Relaxed crystal structures

La4Pd2I3 (P-3m1), relaxed in r2SCAN+rVV10:
{"group": "P-3m1", "cell": {"a": 4.279, "c": 19.387}, "sites": [["La", "2c", 0, 0, 0.2988], ["La", "2d", "1/3", "2/3", 0.1296], ["Pd", "2d", "1/3", "2/3", 0.7908], ["I", "1a", 0, 0, 0], ["I", "2d", "1/3", "2/3", 0.4126]]}

La2MgPd2 (P4/mbm), relaxed in r2SCAN+rVV10:
{"group": "P4/mbm", "cell": {"a": 7.837, "c": 4.018}, "sites": [["La", "4h", 0.1717, 0.6717, 0.5], ["Pd", "4g", 0.3691, 0.8691, 0], ["Mg", "2a", 0, 0, 0]]}

BaLaPd2 (Pmmn), relaxed in r2SCAN+rVV10:
{"group": "Pmmn", "origin": 2, "cell": {"a": 4.128, "b": 4.644, "c": 11.504}, "sites": [["Ba", "2a", 0.25, 0.25, 0.1191], ["Pd", "2a", 0.25, 0.25, 0.8011], ["Pd", "2b", 0.25, 0.75, 0.6468], ["La", "2b", 0.25, 0.75, 0.3921]]}

BaLaPdPt (Pmmn), relaxed in r2SCAN+rVV10:
{"group": "Pmmn", "origin": 2, "cell": {"a": 4.089, "b": 4.709, "c": 11.258}, "sites": [["Ba", "2a", 0.25, 0.25, 0.1135], ["Pt", "2a", 0.25, 0.25, 0.8065], ["Pd", "2b", 0.25, 0.75, 0.6483], ["La", "2b", 0.25, 0.75, 0.3873]]}

BaLaPdGe (Pmmn), relaxed in r2SCAN+rVV10:
{"group": "Pmmn", "origin": 2, "cell": {"a": 4.803, "b": 4.611, "c": 10.452}, "sites": [["Ba", "2a", 0.25, 0.25, 0.1177], ["Ge", "2a", 0.25, 0.25, 0.7791], ["Pd", "2b", 0.25, 0.75, 0.6695], ["La", "2b", 0.25, 0.75, 0.4085]]}

La3Pd4Ge4 (Immm), relaxed in r2SCAN+rVV10:
{"group": "Immm", "cell": {"a": 4.219, "b": 4.385, "c": 25.104}, "sites": [["La", "2a", 0, 0, 0], ["La", "4j", 0.5, 0, 0.3519], ["Pd", "4j", 0.5, 0, 0.0974], ["Pd", "4i", 0, 0, 0.2498], ["Ge", "4j", 0.5, 0, 0.1969], ["Ge", "4i", 0, 0, 0.4501]]}

BaLaRhPd (Pmmn), relaxed in r2SCAN+rVV10:
{"group": "Pmmn", "origin": 2, "cell": {"a": 4.225, "b": 4.47, "c": 11.251}, "sites": [["Ba", "2a", 0.25, 0.25, 0.1229], ["Pd", "2a", 0.25, 0.25, 0.7961], ["Rh", "2b", 0.25, 0.75, 0.6398], ["La", "2b", 0.25, 0.75, 0.4079]]}

BaLaNiPd (Pmmn), relaxed in r2SCAN+rVV10:
{"group": "Pmmn", "origin": 2, "cell": {"a": 4.205, "b": 4.35, "c": 11.635}, "sites": [["Ba", "2a", 0.25, 0.25, 0.1266], ["Pd", "2a", 0.25, 0.25, 0.7798], ["Ni", "2b", 0.25, 0.75, 0.6452], ["La", "2b", 0.25, 0.75, 0.4057]]}

BaLaPdAu (Pmmn), relaxed in r2SCAN+rVV10:
{"group": "Pmmn", "origin": 2, "cell": {"a": 4.192, "b": 4.786, "c": 11.469}, "sites": [["Ba", "2a", 0.25, 0.25, 0.1228], ["Au", "2a", 0.25, 0.25, 0.8052], ["Pd", "2b", 0.25, 0.75, 0.6444], ["La", "2b", 0.25, 0.75, 0.3988]]}

La5PdTe4 (I4/m), relaxed in r2SCAN:
{"group": "I4/m", "cell": {"a": 10.113, "c": 6.505}, "sites": [["Pd", "2a", 0, 0, 0], ["La", "2b", 0, 0, 0.5], ["La", "8h", 0.2786, 0.0967, 0], ["Te", "8h", 0.1945, 0.4093, 0]]}

BaLaPdPt (Pmmn), relaxed in r2SCAN+rVV10:
{"group": "Pmmn", "origin": 2, "cell": {"a": 4.134, "b": 4.522, "c": 11.693}, "sites": [["Ba", "2a", 0.25, 0.25, 0.1206], ["Pd", "2a", 0.25, 0.25, 0.8033], ["Pt", "2b", 0.25, 0.75, 0.646], ["La", "2b", 0.25, 0.75, 0.3951]]}

BaLa2PdPt2 (Cmcm), relaxed in r2SCAN+rVV10:
{"group": "Cmcm", "cell": {"a": 4.079, "b": 34.632, "c": 4.498}, "sites": [["Ba", "4c", 0, 0.7089, 0.25], ["Pd", "4c", 0, 0.8172, 0.25], ["Pt", "4c", 0, 0.1291, 0.25], ["La", "4c", 0, 0.3846, 0.25], ["La", "4c", 0, 0.0434, 0.25], ["Pt", "4c", 0, 0.4713, 0.25]]}

BaLa2IrPdPt (Cmcm), relaxed in r2SCAN+rVV10:
{"group": "Cmcm", "cell": {"a": 4.068, "b": 34.346, "c": 4.455}, "sites": [["Ba", "4c", 0, 0.7083, 0.25], ["Pd", "4c", 0, 0.8172, 0.25], ["Pt", "4c", 0, 0.1299, 0.25], ["La", "4c", 0, 0.3884, 0.25], ["La", "4c", 0, 0.042, 0.25], ["Ir", "4c", 0, 0.471, 0.25]]}

BaLa2PdPt2 (P21/m), relaxed in r2SCAN+rVV10:
{"group": "P2_1/m", "cell": {"a": 5.931, "b": 4.594, "c": 12.274, "beta": 109.04}, "sites": [["Ba", "2e", 0.2308, 0.25, 0.9517], ["La", "2e", 0.2266, 0.25, 0.2992], ["La", "2e", 0.2262, 0.25, 0.6146], ["Pd", "2e", 0.6518, 0.25, 0.8345], ["Pt", "2e", 0.6821, 0.25, 0.2194], ["Pt", "2e", 0.6802, 0.25, 0.5313]]}

BaLa2PdPt2 (Pnma), relaxed in r2SCAN+rVV10:
{"group": "Pnma", "cell": {"a": 23.144, "b": 4.597, "c": 5.906}, "sites": [["Ba", "4c", 0.0632, 0.25, 0.1105], ["La", "4c", 0.3886, 0.25, 0.1061], ["La", "4c", 0.7278, 0.25, 0.1923], ["Pd", "4c", 0.0186, 0.25, 0.6111], ["Pt", "4c", 0.3407, 0.25, 0.6186], ["Pt", "4c", 0.6848, 0.25, 0.7166]]}
